Relaxed surfaces of Sc2ZrCo (Pnma)

Miller indices refer to the conventional cell with roughly a = 6.2 Å, b = 8.6 Å, c = 5.7 Å. A slab's termination, or an adsorbate's site, needn't be the most stable one. Unless it was free, the lattice is the bulk crystal's, which may come from another functional.

A (010) slab (8 Co, 16 Sc and 8 Zr atoms), relaxed in PBEsol:
32
Lattice="5.7398 0 0 0 6.2496 0 0 0 31.2174" pbc="T T F"
Sc 3.758 2.034 7.634
Sc 4.851 5.159 7.634
Co 5.36 0.728 9.102
Zr 0.824 2.893 9.135
Co 3.25 3.853 9.102
Zr 2.046 6.018 9.135
Sc 3.836 2.007 10.739
Sc 4.774 5.132 10.739
Sc 1.009 1.125 11.822
Sc 1.861 4.25 11.822
Zr 3.598 0.219 13.446
Zr 5.012 3.344 13.446
Co 2.643 2.439 13.452
Co 0.227 5.564 13.452
Sc 1.011 1.116 15.067
Sc 1.859 4.24 15.067
Sc 3.881 2.009 16.15
Sc 4.729 5.134 16.15
Co 5.513 0.686 17.765
Zr 0.728 2.906 17.771
Co 3.097 3.811 17.765
Zr 2.142 6.031 17.771
Sc 3.879 2 19.395
Sc 4.731 5.124 19.395
Sc 0.966 1.118 20.479
Sc 1.904 4.242 20.479
Zr 3.694 0.232 22.083
Co 2.49 2.396 22.115
Zr 4.916 3.357 22.083
Co 0.38 5.521 22.115
Sc 0.888 1.091 23.583
Sc 1.982 4.216 23.583

A (031) slab (16 Co, 32 Sc and 16 Zr atoms), relaxed in PBEsol:
64
Lattice="6.2496 0 0 0 19.2733 0 0 0 24.2317" pbc="T T F"
Sc 1.912 4.076 7.944
Zr 2.829 7.352 7.904
Co 0.705 8.397 7.861
Sc 1.213 13.712 7.944
Zr 0.296 16.989 7.904
Co 2.419 18.034 7.861
Sc 4.968 3.324 8.238
Sc 4.407 12.96 8.238
Sc 1.187 0.879 8.29
Sc 1.938 10.516 8.29
Zr 6.01 6.247 8.635
Zr 3.365 15.884 8.635
Sc 4.294 0.05 8.8
Sc 5.08 9.687 8.8
Co 3.715 5.422 9.114
Co 5.659 15.059 9.114
Co 0.601 3.045 9.765
Co 2.524 12.682 9.765
Zr 2.896 2.316 10.487
Sc 1.147 8.38 10.466
Zr 0.229 11.953 10.487
Sc 1.978 18.016 10.466
Sc 1.93 5.283 10.824
Sc 1.195 14.92 10.824
Sc 4.195 7.586 10.868
Sc 5.179 17.223 10.868
Sc 5.115 4.532 11.119
Sc 4.259 14.169 11.119
Zr 6.047 1.081 11.199
Zr 3.327 10.717 11.199
Co 3.819 0.145 11.443
Co 5.555 9.781 11.443
Co 2.431 7.633 12.789
Co 0.694 17.27 12.789
Zr 0.203 6.697 13.032
Zr 2.922 16.334 13.032
Sc 1.135 3.246 13.113
Sc 1.99 12.882 13.113
Sc 2.054 0.192 13.364
Sc 4.32 2.495 13.408
Sc 1.07 9.828 13.364
Sc 5.055 12.132 13.408
Zr 3.354 5.461 13.744
Zr 6.021 15.098 13.744
Sc 4.272 9.035 13.766
Sc 5.102 18.671 13.766
Co 5.649 4.732 14.467
Co 3.725 14.369 14.467
Co 2.534 2.356 15.117
Co 0.59 11.993 15.117
Sc 1.955 7.728 15.432
Sc 1.169 17.364 15.432
Zr 0.24 1.531 15.597
Zr 2.885 11.168 15.597
Sc 5.062 6.899 15.942
Sc 4.312 16.536 15.942
Sc 1.282 4.454 15.994
Sc 1.843 14.091 15.994
Zr 3.421 0.426 16.327
Sc 4.338 3.702 16.287
Zr 5.954 10.063 16.327
Sc 5.036 13.339 16.287
Co 3.83 9.017 16.371
Co 5.544 18.654 16.371

A (110) slab (12 Co, 24 Sc and 12 Zr atoms), relaxed in PBEsol:
48
Lattice="5.7398 0 0 0 10.6776 0 0 0 29.0389" pbc="T T F"
Sc 0.773 8.221 7.551
Co 2.532 9.951 7.773
Sc 1.879 1.903 8.161
Sc 4.854 3.576 8.208
Zr 1.997 5.341 8.279
Zr 4.806 0.213 8.482
Co 5.4 5.866 8.723
Sc 3.697 7.884 8.859
Co 0.198 1.617 10.017
Sc 1.841 10.117 10.005
Zr 0.751 7.123 10.554
Sc 1.027 3.904 10.698
Sc 3.896 5.261 10.767
Zr 3.599 2.039 10.858
Co 3.147 7.607 11.323
Sc 4.69 9.711 11.392
Sc 0.984 1.251 12.512
Co 2.657 3.279 12.729
Zr 2.122 8.937 13.058
Sc 1.885 5.676 13.222
Sc 4.749 7.091 13.309
Zr 5.015 3.851 13.473
Co 5.504 9.484 13.791
Sc 3.859 0.893 13.927
Sc 1.881 3.061 15.112
Co 0.236 5.148 15.248
Zr 0.724 0.103 15.566
Sc 0.99 7.54 15.73
Sc 3.855 8.956 15.817
Zr 3.618 5.695 15.981
Co 3.083 0.675 16.31
Sc 4.755 2.703 16.527
Sc 1.05 4.921 17.647
Co 2.593 7.025 17.716
Zr 2.141 1.915 18.181
Sc 4.713 0.05 18.341
Sc 1.844 9.37 18.272
Zr 4.989 7.509 18.484
Co 5.542 2.337 19.022
Sc 3.898 4.515 19.034
Sc 2.043 6.748 20.18
Co 0.34 8.765 20.316
Zr 0.934 3.741 20.557
Sc 0.886 0.378 20.831
Zr 3.742 9.291 20.76
Sc 3.86 2.051 20.878
Co 3.207 4.681 21.265
Sc 4.967 6.411 21.488

A (210) slab (16 Co, 32 Sc and 16 Zr atoms), relaxed in PBEsol with the first 24 atoms held:
64
Lattice="5.7398 0 0 0 18.4084 0 0 0 26.5878" pbc="T T F"
Zr 3.608 0.16 11.295
Zr 5.001 9.364 11.295
Sc 1.012 1.983 11.588
Sc 1.858 11.188 11.588
Sc 3.882 3.321 12.06
Sc 4.728 12.525 12.06
Zr 0.738 5.144 12.354
Zr 2.131 14.349 12.354
Sc 1.858 8.149 12.685
Sc 1.012 17.353 12.685
Co 3.101 5.453 13.209
Co 5.509 14.657 13.209
Co 2.639 0.912 13.378
Co 0.231 10.116 13.378
Sc 4.728 7.421 13.903
Sc 3.882 16.625 13.903
Zr 5.001 1.221 14.234
Zr 3.608 10.425 14.234
Sc 1.858 3.044 14.527
Sc 1.012 12.249 14.527
Sc 4.728 4.382 15
Sc 3.882 13.586 15
Zr 2.131 6.205 15.293
Zr 0.738 15.41 15.293
Zr 2.912 7.992 7.958
Zr 5.698 17.196 7.958
Sc 4.915 5.493 8.145
Sc 3.695 14.697 8.145
Sc 2.006 0.95 8.702
Sc 0.864 10.154 8.702
Co 4.897 8.257 8.954
Co 3.713 17.461 8.954
Sc 4.806 2.123 9.145
Sc 3.804 11.327 9.145
Zr 2.089 4.168 9.599
Zr 0.781 13.372 9.599
Sc 0.973 7.059 9.983
Sc 1.897 16.263 9.983
Co 2.671 9.027 10.146
Co 0.199 18.231 10.146
Co 5.409 4.366 10.181
Co 3.2 13.57 10.181
Sc 3.882 6.433 10.855
Sc 4.727 15.637 10.855
Sc 1.012 9.136 15.733
Sc 1.858 18.341 15.733
Co 0.33 2 16.407
Co 5.541 6.543 16.441
Co 2.54 11.204 16.407
Co 3.069 15.747 16.441
Sc 3.843 8.511 16.605
Sc 4.766 17.715 16.605
Zr 3.651 2.197 16.989
Zr 4.959 11.401 16.989
Sc 0.934 4.242 17.443
Sc 1.936 13.447 17.443
Co 2.027 7.313 17.633
Co 0.843 16.517 17.633
Sc 3.734 5.416 17.886
Sc 4.876 14.62 17.886
Sc 0.825 0.872 18.443
Sc 2.045 10.076 18.443
Zr 0.042 7.578 18.63
Zr 2.828 16.782 18.63
